Relaxed surfaces of HfPtGe (F-43m)

Miller indices refer to the conventional cell with roughly a = 6.2 Å. A slab's termination, or an adsorbate's site, needn't be the most stable one. Unless it was free, the lattice is the bulk crystal's, which may come from another functional.

A (111) slab (4 Ge, 4 Hf and 4 Pt atoms), relaxed in r2SCAN with the first 6 atoms held:
12
Lattice="4.3396 0 0 -2.1698 3.7582 0 0 0 27.4014" pbc="T T F"
Ge 2.17 1.253 11.043
Pt 0 0 11.929
Hf 0 2.505 12.815
Ge 0 0 14.587
Pt 0 2.505 15.472
Hf 2.17 1.253 16.358
Ge 0 2.505 7.822
Pt 2.17 1.253 8.421
Hf 0 0 9.238
Ge 0 2.505 18.122
Pt 2.17 1.253 19.057
Hf 0 0 19.803

A (100) slab (10 Ge, 10 Hf and 10 Pt atoms), relaxed in r2SCAN:
30
Lattice="6.1371 0 0 0 6.1371 0 0 0 30.3428" pbc="T T F"
Pt 1.534 4.603 7.921
Ge 3.142 0.073 8.952
Ge 6.064 2.995 8.952
Hf 5.999 0.138 9.067
Hf 3.207 2.931 9.067
Pt 1.534 1.534 10.606
Pt 4.603 4.603 10.606
Hf 3.07 0.002 12.1
Ge 6.134 0.003 12.102
Ge 3.072 3.065 12.102
Hf 6.135 3.067 12.1
Pt 4.603 1.534 13.636
Pt 1.534 4.603 13.63
Hf 0.003 0 15.171
Ge 3.069 0 15.171
Ge 0 3.069 15.171
Hf 3.066 3.069 15.171
Pt 1.534 1.534 16.713
Pt 4.603 4.603 16.707
Ge 3.072 3.072 18.24
Hf 6.135 3.071 18.242
Hf 3.07 6.135 18.242
Ge 6.134 6.134 18.24
Pt 4.603 1.534 19.737
Pt 1.534 4.603 19.737
Hf 3.207 3.207 21.276
Hf 5.999 5.999 21.276
Ge 6.064 3.142 21.391
Ge 3.142 6.064 21.391
Pt 1.534 1.534 22.422

A (110) slab (7 Ge, 7 Hf and 7 Pt atoms), relaxed in r2SCAN:
21
Lattice="4.3396 0 0 0 6.1371 0 0 0 28.0188" pbc="T T F"
Ge 0 2.988 7.516
Hf 0 6.048 7.493
Pt 2.17 1.451 7.629
Hf 2.17 3.101 9.642
Pt 0 4.667 9.688
Ge 2.17 6.134 9.686
Hf 0 0.046 11.846
Pt 2.17 1.565 11.835
Ge 0 3.1 11.841
Ge 2.17 0.033 14.009
Hf 2.17 3.099 14.009
Pt 0 4.642 14.009
Hf 0 0.046 16.173
Pt 2.17 1.565 16.183
Ge 0 3.1 16.177
Pt 0 4.667 18.33
Ge 2.17 6.134 18.333
Hf 2.17 3.101 18.377
Pt 2.17 1.451 20.39
Ge 0 2.988 20.503
Hf 0 6.048 20.526

A (331) slab (10 Ge, 10 Hf and 10 Pt atoms), relaxed in r2SCAN with the first 12 atoms held:
30
Lattice="4.3396 0 0 2.1698 9.4579 0 0 0 28.3755" pbc="T T F"
Ge 4.34 3.982 11.724
Pt 2.17 2.489 12.076
Hf 4.34 0.996 12.428
Ge 2.17 7.467 13.132
Pt 4.34 5.973 13.484
Hf 2.17 4.48 13.836
Ge 2.17 1.493 14.54
Pt 0 0 14.892
Hf 4.34 7.965 15.244
Ge 4.34 4.978 15.948
Pt 2.17 3.485 16.3
Hf 4.34 1.991 16.652
Ge 4.342 2.636 7.841
Pt 2.174 1.319 8.053
Hf 2.174 9.224 8.236
Ge 2.174 6.387 8.932
Pt 4.346 4.953 9.256
Hf 2.172 3.486 9.554
Ge 2.171 0.432 10.387
Pt 2.171 8.45 10.702
Hf 4.342 6.938 10.995
Ge 2.171 8.498 17.381
Pt 4.341 7.018 17.678
Hf 2.17 5.517 18.023
Ge 2.169 2.411 18.751
Pt 4.339 0.947 19.184
Hf 4.338 8.861 19.543
Ge 4.337 5.963 20.194
Pt 2.165 4.433 20.349
Hf 4.335 3.037 20.741
